Relaxed surfaces of MgSrCl4 (I41/a)

Miller indices refer to the conventional cell with roughly a = 6.5 Å, c = 14.2 Å. A slab's termination, or an adsorbate's site, needn't be the most stable one. Unless it was free, the lattice is the bulk crystal's, which may come from another functional.

A (001) slab (16 Cl, 4 Mg and 4 Sr atoms), relaxed in r2SCAN+rVV10:
24
Lattice="6.586 0 0 0 6.586 0 0 0 28.4461" pbc="T T F"
Cl 4.563 3.297 7.665
Cl 2.024 6.582 7.665
Mg 3.293 4.94 8.767
Sr 0 1.647 8.988
Cl 1.608 3.822 10.034
Cl 4.978 6.057 10.034
Cl 1.57 0.553 11.285
Cl 5.016 2.74 11.285
Sr 0 4.94 12.425
Mg 3.293 1.647 12.469
Cl 2.197 3.374 13.639
Cl 4.389 6.505 13.639
Cl 5.49 3.374 14.807
Cl 1.096 6.505 14.807
Mg 0 1.647 15.977
Sr 3.293 4.94 16.021
Cl 4.863 0.553 17.161
Cl 1.723 2.74 17.161
Cl 4.901 3.822 18.412
Cl 1.685 6.057 18.412
Sr 3.293 1.647 19.458
Mg 0 4.94 19.679
Cl 1.27 3.297 20.781
Cl 5.317 6.582 20.781

A (103) slab (24 Cl, 6 Mg and 6 Sr atoms), relaxed in r2SCAN+rVV10:
36
Lattice="6.586 0 0 -3.293 12.1634 0 0 0 26.6438" pbc="T T F"
Cl -0.421 11.102 7.703
Cl 3.957 2.68 8.013
Cl -0.496 7.519 8.385
Mg 4.085 0.536 8.796
Cl 0.686 3.534 8.891
Sr 4.922 5.137 9.215
Sr -1.695 9.637 9.798
Cl 2.735 11.848 9.865
Cl 3.034 7.37 10.027
Mg 1.54 2.7 10.834
Cl 2.738 0.577 10.888
Cl 3.255 4.185 11.471
Cl -0.201 5.816 11.708
Cl 0.541 9.397 11.695
Mg 1.634 7.3 11.902
Cl -0.156 2.382 12.433
Cl 3.854 9.858 12.714
Sr 1.73 11.958 12.73
Sr 4.856 4.601 13.913
Cl 2.733 6.701 13.93
Cl 3.449 2.014 14.211
Mg -1.634 9.258 14.742
Cl -0.541 7.161 14.949
Cl 0.201 10.742 14.936
Cl 0.038 0.21 15.173
Mg 1.753 1.695 15.809
Cl 0.555 3.818 15.756
Cl 3.552 9.189 16.617
Cl 3.851 4.711 16.779
Sr 1.695 6.922 16.846
Sr 1.664 11.421 17.429
Cl 2.607 0.861 17.753
Mg -0.792 3.86 17.848
Cl 0.496 9.04 18.259
Cl 5.922 1.715 18.631
Cl 0.421 5.456 18.941

A (112) slab (24 Cl, 6 Mg and 6 Sr atoms), relaxed in r2SCAN+rVV10:
36
Lattice="8.4877 0 0 0 9.3141 0 0 0 26.3396" pbc="T T F"
Cl 6.191 8.878 7.629
Cl 6.092 3.305 8.292
Cl 3.05 5.506 8.367
Cl 2.584 1.562 8.741
Sr 7.915 1.221 9.138
Sr 3.936 8.191 9.139
Mg 3.949 3.507 9.169
Cl 0.858 7.922 9.363
Mg 8.298 6.044 10.214
Cl 0.395 3.8 10.373
Cl 6.008 6.395 10.396
Cl 5.546 0.831 10.85
Cl 3.821 3.878 11.584
Cl 0.443 0.828 12.112
Cl 3.35 7.783 12.104
Cl 0.082 6.226 12.708
Sr 1.398 3.433 13.141
Mg 5.426 1.053 13.15
Sr 5.356 5.881 13.198
Mg 1.328 8.261 13.189
Cl 6.673 3.088 13.631
Cl 3.404 1.531 14.236
Cl 6.311 8.486 14.228
Cl 2.933 5.436 14.756
Cl 1.209 8.483 15.49
Cl 0.747 2.919 15.944
Cl 6.359 5.514 15.967
Mg 6.944 3.27 16.125
Cl 5.896 1.392 16.977
Sr 2.818 1.123 17.2
Mg 2.805 5.807 17.17
Sr 7.327 8.093 17.202
Cl 4.171 7.752 17.599
Cl 3.704 3.808 17.973
Cl 0.663 6.009 18.047
Cl 0.564 0.436 18.711

A (110) slab (24 Cl, 6 Mg and 6 Sr atoms), relaxed in r2SCAN+rVV10:
36
Lattice="8.4877 0 0 -3.3772 7.7869 0 0 0 27.9225" pbc="T T F"
Cl 0.532 6.252 7.479
Cl 4.016 5.097 7.835
Cl 0.748 0.503 8.324
Cl 6.681 2.874 8.406
Sr 3.01 7.634 8.359
Mg -0.153 4.497 8.773
Cl 4.159 0.963 10.061
Cl 1.556 3.634 10.148
Mg 1.928 0.192 10.255
Sr 4.558 3.902 10.299
Cl -1.324 5.555 10.685
Cl 3.826 6.786 10.997
Cl 6.443 2.382 12.293
Cl 1.352 1.014 12.411
Mg 6.322 0.095 12.887
Sr 0.454 3.867 12.864
Cl 3.432 4.068 13.092
Cl 0.906 6.749 13.288
Cl -1.728 4.931 14.634
Cl 4.233 7.612 14.831
Mg 4.721 3.799 15.036
Sr 2.101 0.027 15.058
Cl 1.204 2.879 15.511
Cl 4.599 1.511 15.629
Cl 3.84 4.895 16.926
Cl 0.502 6.125 17.238
Sr 3.108 7.778 17.623
Mg 0.627 3.701 17.667
Cl 0.999 0.26 17.775
Cl 6.884 2.93 17.862
Mg -0.669 7.183 19.149
Cl 4.362 1.02 19.516
Cl 1.807 3.39 19.598
Sr 4.655 4.047 19.564
Cl 3.65 6.583 20.088
Cl -1.354 5.428 20.443
